Relaxed surfaces of Sr3BrCl5 (C2/m)

Miller indices refer to the conventional cell with roughly a = 13.4 Å, b = 9.5 Å, c = 10.8 Å, beta = 112.3°. A slab's termination, or an adsorbate's site, needn't be the most stable one. Unless it was free, the lattice is the bulk crystal's, which may come from another functional.

A (10-1) slab (6 Br, 30 Cl and 18 Sr atoms), relaxed in r2SCAN+rVV10:
54
Lattice="9.381 0 0 0 13.4792 0 0 0 28.8463" pbc="T T F"
Br 0 2.342 7.638
Cl 0 6.644 7.798
Cl 0 11.27 7.776
Cl 2.923 9 9.347
Cl 6.458 9 9.347
Sr 0 8.945 9.369
Sr 0 0.037 9.469
Cl 2.92 4.504 9.54
Cl 6.461 4.504 9.54
Sr 4.691 6.754 9.518
Cl 2.925 0.007 9.603
Cl 6.456 0.007 9.603
Sr 0 4.533 9.648
Sr 4.691 11.223 9.75
Sr 4.691 2.262 9.752
Cl 0 2.237 11.516
Cl 0 6.836 11.514
Br 0 11.179 11.469
Br 4.691 6.838 12.472
Cl 4.691 2.301 12.565
Cl 4.691 11.169 12.564
Cl 1.845 0.021 14.335
Cl 7.536 0.021 14.335
Sr 4.691 13.471 14.304
Sr 0 2.258 14.428
Cl 1.832 4.522 14.423
Sr 4.691 4.522 14.423
Cl 7.549 4.522 14.423
Sr 0 6.786 14.418
Sr 0 11.262 14.423
Cl 1.845 9.023 14.511
Cl 7.536 9.023 14.511
Sr 4.691 9.053 14.542
Cl 4.691 6.744 16.281
Cl 4.691 11.355 16.282
Br 4.691 2.206 16.374
Cl 0 2.209 17.332
Cl 0 6.807 17.33
Br 0 11.345 17.378
Sr 4.691 6.783 19.094
Sr 4.691 11.301 19.096
Sr 0 4.512 19.199
Cl 2.925 9.038 19.243
Cl 6.456 9.038 19.243
Sr 4.691 2.291 19.328
Cl 2.92 4.541 19.307
Cl 6.461 4.541 19.307
Sr 0 9.007 19.377
Cl 2.923 0.045 19.499
Cl 6.458 0.045 19.499
Sr 0 0.099 19.477
Cl 0 2.401 21.048
Cl 0 11.254 21.071
Br 0 6.703 21.209

A (010) slab (6 Br, 30 Cl and 18 Sr atoms), relaxed in r2SCAN+rVV10:
54
Lattice="10.5836 0 0 -4.9357 12.2389 0 0 0 28.44" pbc="T T F"
Cl 6.397 2.014 7.689
Cl -0.75 10.225 7.689
Cl -2.468 6.119 7.819
Br 2.577 1.422 9.031
Br 3.07 10.817 9.031
Sr 5.292 0 9.304
Cl 4.397 5.192 9.435
Cl 1.251 7.046 9.435
Sr 7.137 4.042 9.466
Sr -1.489 8.196 9.466
Sr 0 0 9.59
Cl -0.791 2.779 9.647
Sr 1.669 4.233 9.591
Sr 3.979 8.006 9.591
Cl 6.439 9.459 9.647
Cl 6.28 1.906 11.35
Cl -0.632 10.333 11.35
Cl -2.468 6.119 11.37
Cl 0 0 12.408
Cl 1.815 4.124 12.388
Cl 3.833 8.115 12.388
Cl 3.592 0.937 14.22
Sr 6.373 1.878 14.22
Sr 0.937 2.067 14.22
Cl 8.921 3.289 14.22
Br 5.438 4.753 14.22
Sr -2.468 6.119 14.22
Sr 2.824 6.119 14.22
Br 0.21 7.486 14.22
Cl -3.274 8.95 14.22
Sr 4.711 10.172 14.22
Sr -0.725 10.361 14.22
Cl 2.056 11.301 14.22
Cl 0 0 16.032
Cl 1.815 4.124 16.052
Cl 3.833 8.115 16.052
Cl 6.28 1.906 17.09
Cl -2.468 6.119 17.07
Cl -0.632 10.333 17.09
Sr 0 0 18.85
Cl -0.791 2.779 18.793
Sr 1.669 4.233 18.849
Sr 3.979 8.006 18.849
Cl 6.439 9.459 18.793
Sr 7.137 4.042 18.974
Cl 4.397 5.192 19.005
Cl 1.251 7.046 19.005
Sr -1.489 8.196 18.974
Sr 5.292 0 19.136
Br 2.577 1.422 19.409
Br 3.07 10.817 19.409
Cl -2.468 6.119 20.621
Cl 6.397 2.014 20.751
Cl -0.75 10.225 20.751

A (11-1) slab (4 Br, 20 Cl and 12 Sr atoms), relaxed in r2SCAN+rVV10 with the first 12 atoms held:
36
Lattice="8.0956 0 0 0.566 11.18 0 0 0 28.2255" pbc="T T F"
Sr 1.449 3.725 12.39
Sr 7.048 7.42 12.396
Sr 4.552 11.116 12.403
Cl 6.956 10.042 13.598
Cl 3.764 2.535 13.688
Cl 1.165 6.226 13.813
Cl 7.807 2.596 14.413
Cl 2.89 9.864 14.431
Br 5.198 6.365 14.47
Sr 0.596 11.151 15.587
Sr 5.435 3.661 15.753
Sr 2.745 7.35 15.919
Cl 5.178 6.106 7.65
Br 7.964 2.682 7.781
Cl 2.933 10.119 8.011
Sr 3.17 7.493 9
Sr 0.043 0.062 9.127
Sr 5.537 3.75 9.127
Br 8.395 8.26 9.841
Cl 5.535 1.003 10.192
Cl 3.044 4.815 10.271
Cl 4.6 8.464 11.239
Cl 7.049 4.737 11.306
Cl 1.453 0.977 11.403
Cl 8.391 8.541 16.825
Br 5.471 0.842 16.877
Cl 2.925 4.608 16.864
Cl 1.391 0.931 17.92
Cl 6.877 4.65 18.032
Cl 4.31 8.359 18.096
Sr 1.388 3.668 19.043
Sr 6.959 7.447 19.017
Sr 4.417 11.089 19.201
Cl 1.201 6.284 20.078
Cl 3.431 2.38 20.481
Cl 6.577 9.816 20.473

A (11-2) slab (6 Br, 30 Cl and 18 Sr atoms), relaxed in r2SCAN+rVV10 with the first 20 atoms held:
54
Lattice="8.0956 0 0 -2.0943 16.2882 0 0 0 29.1585" pbc="T T F"
Cl 5.724 1.522 12.243
Cl 2.89 11.209 12.308
Sr 0.596 12.858 12.83
Cl 1.672 1.876 12.878
Sr 1.449 4.775 12.978
Cl 1.165 7.64 13.244
Br 6.239 14.353 13.744
Br 5.198 8.037 13.786
Cl 2.175 14.75 14.286
Sr 3.986 1.327 14.552
Cl 3.764 4.225 14.652
Sr 2.745 9.532 14.699
Cl 0.451 11.181 15.222
Cl -0.288 4.58 15.286
Cl 6.39 0.842 16.083
Sr 5.435 6.102 16.069
Cl 4.481 11.362 16.054
Sr 4.388 14.246 16.069
Cl 2.324 1.023 16.915
Cl 3.063 7.624 16.851
Cl 4.802 4.914 7.658
Cl 3.123 12.89 7.969
Br 6.884 0.986 8.697
Sr 3.119 6.823 8.72
Br 0.603 8.277 8.848
Sr 2.341 15.409 9.046
Cl 3.003 1.54 9.405
Cl 4.828 8.869 9.576
Sr 5.234 3.282 9.952
Sr 4.574 11.729 10.097
Cl -0.022 14.405 10.43
Cl 7.338 5.109 11.102
Cl 3.489 5.339 11.062
Cl 3.99 14.364 11.066
Sr 0.072 0.079 11.343
Sr -1.033 8.047 11.351
Cl -1.112 10.958 11.489
Cl -0.88 8.07 17.232
Sr -0.02 2.649 17.534
Br 1.798 13.612 17.583
Sr -1.08 10.954 17.703
Cl 2.024 4.59 17.895
Cl 5.967 13.754 18.486
Br 6.034 4.643 18.74
Sr 1.253 7.179 18.975
Cl 1.279 10.104 19.262
Sr 0.437 15.628 19.388
Sr 3.253 12.145 19.74
Cl 4.771 1.014 19.844
Cl 5.327 10.303 19.861
Sr 3.433 3.484 20.047
Cl 1.046 1.754 20.134
Cl 2.481 5.904 21.172
Cl 1.513 13.754 21.239
